Relaxed structures from a DFT study of these cases:
- bulk polar (Pca21) Hf0.5Zr0.5O2; ordered alloy, stress-free
- bulk rock-salt TiN; stress-free
- a shorted capacitor of polar (Pca21) Hf0.5Zr0.5O2 (001) between Ti-ended TiN(111) electrodes; 8 cation planes thick, ordered alloy, rock-salt TiN strained to fit the film, abrupt single-domain model

They can include metastable forms, forms that only their symmetry keeps from distorting, and reference structures, such as a clean host or a free molecule. Many lattices were held, and may come from another functional. Learned potentials proposed many of the starting structures, and made any amorphous part.

A periodic stack of film and electrode (24 Hf, 30 N, 95 O, 40 Ti and 24 Zr atoms), relaxed in r2SCAN+rVV10 with its third lattice vector free:
213
Lattice="5.2453 0 0 0.0046 15.1053 0 0.9611 -7.4172 29.9048" pbc="T T T"
Hf 5.228 9.922 0.006
Zr 2.603 12.59 0.031
O 0.826 1.499 0.702
O 3.493 5.939 0.683
O 0.859 6.577 0.725
O 3.448 0.844 0.795
O 3.511 10.989 0.779
O 0.871 11.541 0.782
O 4.105 3.501 1.042
O 1.467 3.935 1.059
O 4.136 8.565 1.102
O 1.479 13.959 1.119
O 1.499 8.951 1.212
O 4.151 13.615 1.191
Hf 0.214 2.538 2.402
Zr 2.842 4.911 2.403
Zr 2.85 -0.131 2.489
Hf 0.251 7.589 2.464
Zr 2.859 9.952 2.493
Hf 0.239 12.62 2.475
O 4.596 0.898 3.243
O 1.949 1.557 3.182
O 4.602 5.918 3.185
O 1.975 6.584 3.194
O 4.633 10.944 3.239
O 1.998 11.638 3.219
O 3.89 3.546 3.648
O 1.248 3.911 3.655
O 3.921 8.566 3.7
O 1.276 8.947 3.741
O 3.918 13.601 3.736
O 1.264 13.985 3.719
Hf 5.145 4.89 4.949
Hf 5.138 -0.141 4.999
Zr 2.519 2.539 4.958
Zr 2.53 7.573 4.995
Hf 5.155 9.928 5.007
Zr 2.53 12.617 5.02
O 3.383 0.838 5.702
O 0.767 1.535 5.727
O 3.401 5.874 5.687
O 0.769 6.565 5.724
O 3.394 10.905 5.707
O 0.77 11.606 5.75
O 4.108 3.52 6.211
O 1.462 3.911 6.211
O 4.101 -1.512 6.274
O 1.451 -1.121 6.264
O 4.107 8.555 6.254
O 1.468 8.941 6.267
Zr 2.85 -0.134 7.529
Hf 5.472 2.553 7.5
Zr 2.847 4.895 7.496
Hf 5.488 7.592 7.514
Zr 2.857 9.947 7.53
Hf 5.488 12.631 7.54
O 1.983 1.572 8.215
O 4.607 5.918 8.242
O 1.984 6.598 8.24
O 4.628 10.933 8.25
O 2.005 11.654 8.231
O 4.6 0.876 8.262
O 3.911 3.539 8.746
O 3.921 -1.501 8.804
O 1.278 -1.104 8.806
O 1.271 3.924 8.75
O 3.928 8.572 8.79
O 1.284 8.955 8.799
Zr 2.534 2.517 10.037
Hf 5.156 4.901 10.009
Zr 2.519 -2.468 10.079
Hf 5.12 -0.15 10.07
Zr 2.539 7.593 10.051
Hf 5.151 9.926 10.05
O 0.741 1.554 10.736
O 3.405 0.863 10.828
O 3.42 5.907 10.762
O 0.798 6.557 10.828
O 3.401 10.91 10.761
O 0.766 11.615 10.752
O 4.105 3.555 11.249
O 4.075 -1.509 11.347
O 1.43 -1.112 11.342
O 1.465 3.913 11.279
O 4.126 8.557 11.336
O 1.477 8.947 11.338
Hf 5.457 2.57 12.52
Zr 2.851 4.9 12.54
Hf 5.491 -2.501 12.578
Hf 5.528 7.606 12.587
Zr 2.89 9.956 12.594
Zr 2.831 -0.187 12.692
O 1.898 1.558 13.186
O 4.652 10.888 13.341
O 1.998 11.635 13.269
O 4.614 5.943 13.359
O 1.984 6.564 13.401
O 4.493 1.011 13.489
O 3.945 3.555 13.734
O 3.992 -1.625 13.847
O 1.327 3.885 13.809
O 1.191 -1.124 13.863
O 4.01 8.528 13.891
O 1.383 8.96 13.894
Zr 2.612 2.314 14.975
Hf 5.207 4.851 15.021
Zr 2.489 -2.335 15.145
Hf 4.89 -0.198 15.149
Hf 5.161 9.891 15.116
Zr 2.565 7.61 15.173
O 1.22 -3.811 15.972
O 3.898 -3.838 16.045
O 1.032 1.149 16.01
O 3.936 3.727 16.132
O 1.272 6.153 16.069
O 3.912 6.242 16.111
O 1.326 3.589 16.323
O 3.767 1.236 16.414
O 1.273 8.762 16.435
O 3.927 8.758 16.406
O 3.908 -1.371 16.574
Zr 2.247 -0.134 17.21
Hf 5.285 -2.721 17.335
Hf 5.149 2.543 17.371
Zr 2.605 4.951 17.41
Hf 5.255 7.344 17.358
Zr 2.656 10.154 17.486
O 0.913 -4.331 18.631
O 3.569 -3.064 18.678
O 0.903 -1.402 18.717
O 0.905 1.388 18.744
O 3.495 3.011 18.655
O 3.442 0.004 18.922
Ti 4.335 4.57 19.903
Ti 1.697 6.126 19.946
Ti 4.392 -4.508 19.963
Ti 1.768 -2.977 20.029
Ti 1.805 3.057 19.957
Ti 4.304 7.603 20.033
Ti 1.662 9.162 20.018
Ti 4.343 -1.488 20.05
Ti 1.692 0.043 20.102
Ti 4.309 1.503 20.05
N 2.609 -4.484 21.134
N 5.242 -2.981 21.132
N 5.238 3.05 21.071
N 2.595 4.583 21.087
N 5.207 6.091 21.055
N 2.55 7.625 21.066
N 5.185 9.112 21.126
N 2.6 -1.473 21.181
N 5.2 0.018 21.187
N 2.584 1.55 21.161
Ti 0.828 4.585 22.249
Ti 0.819 -4.473 22.331
Ti 3.493 -2.986 22.338
Ti 3.487 0.041 22.346
Ti 0.853 1.56 22.325
Ti 3.465 3.079 22.289
Ti 3.454 6.082 22.252
Ti 0.841 7.599 22.289
Ti 3.454 9.11 22.31
Ti 0.854 -1.478 22.371
N 1.726 3.068 23.525
N 4.348 4.583 23.498
N 1.707 6.092 23.516
N 4.322 7.606 23.53
N 1.709 9.117 23.545
N 4.341 -4.487 23.572
N 1.729 -2.981 23.577
N 4.349 -1.477 23.587
N 1.717 0.044 23.586
N 4.345 1.553 23.554
Ti 2.598 4.592 24.729
Ti 5.18 6.103 24.738
Ti 5.22 -5.996 24.784
Ti 2.598 -4.487 24.807
Ti 5.215 -2.983 24.843
Ti 2.604 -1.462 24.834
Ti 5.22 0.039 24.839
Ti 2.606 1.547 24.799
Ti 5.206 3.06 24.77
Ti 2.583 7.597 24.771
N 3.493 3.08 25.92
N 0.873 4.582 25.909
N 3.447 6.084 25.928
N 3.445 -5.999 25.984
N 0.875 -4.478 26.006
N 6.082 -1.456 26.028
N 3.465 0.046 26.019
N 6.082 1.55 26.005
N 6.052 7.607 25.971
N 3.492 -2.992 26.053
Ti 1.779 3.069 27.02
Ti 4.368 4.575 26.998
Ti 1.714 6.106 27.032
Ti 1.657 -5.985 27.119
Ti 4.387 -4.54 27.107
Ti 1.749 -2.949 27.104
Ti 4.297 1.586 27.131
Ti 4.256 7.589 27.091
Ti 4.351 -1.469 27.154
Ti 1.74 0.047 27.167
O 5.291 3.154 28.201
O 2.663 4.604 28.201
O 5.212 -6.132 28.353
O 5.078 6.124 28.436
O 2.42 7.522 28.377
O 2.42 1.657 28.476
Zr 3.519 -4.93 29.843
Zr 3.501 0.128 29.844
Hf 6.065 7.614 29.807
Hf 6.146 -2.448 29.861
